Relaxed surfaces of C3Ti4Bi (C2/m)

Miller indices refer to the conventional cell with roughly a = 5.5 Å, b = 9.5 Å, c = 24.5 Å, beta = 90.1°. A slab's termination, or an adsorbate's site, needn't be the most stable one. Unless it was free, the lattice is the bulk crystal's, which may come from another functional.

A (001) slab (6 Bi, 18 C and 24 Ti atoms), relaxed in r2SCAN:
48
Lattice="5.422 0 0 2.7029 4.7003 0 0 0 36.6917" pbc="T T F"
Bi 0.899 1.558 7.357
Bi 3.617 3.119 7.352
Bi 6.326 4.698 7.357
Ti 4.52 1.56 9.842
Ti 1.807 3.126 9.785
Ti 4.514 4.693 9.785
C 2.711 1.56 10.883
C 5.421 3.128 10.883
C 2.707 4.692 10.884
Ti 1.011 1.557 12.127
Ti 3.56 3.219 12.131
Ti 6.271 4.6 12.127
C 1.804 3.126 13.396
C 4.516 4.694 13.396
Ti 2.593 1.559 14.643
Ti 5.481 3.229 14.643
Ti 2.766 4.591 14.704
C 0.902 1.549 15.868
C 3.618 3.119 15.87
C 6.332 4.69 15.868
Ti 4.469 1.647 17.025
Ti 1.758 3.009 17.088
Ti 4.64 4.676 17.088
C 2.716 1.542 18.346
C 5.434 3.115 18.346
Ti 0.97 1.649 19.604
Ti 6.212 4.682 19.604
Ti 3.68 3.011 19.666
C 4.532 1.538 20.822
C 1.825 3.108 20.824
C 4.52 4.667 20.824
Ti 5.384 0.066 21.988
Ti 2.669 1.428 22.048
Ti 5.556 3.098 22.048
C 0.924 1.531 23.296
C 6.337 4.663 23.296
Ti 1.879 0.057 24.564
Ti 4.59 1.438 24.561
Ti 7.139 3.1 24.564
C 2.729 1.529 25.809
C 5.439 3.097 25.809
C 2.723 4.665 25.808
Ti 3.63 3.097 26.85
Ti 0.921 1.531 26.906
Ti 6.339 4.665 26.906
Bi 4.533 1.538 29.34
Bi 1.829 3.099 29.335
Bi 4.527 4.66 29.335
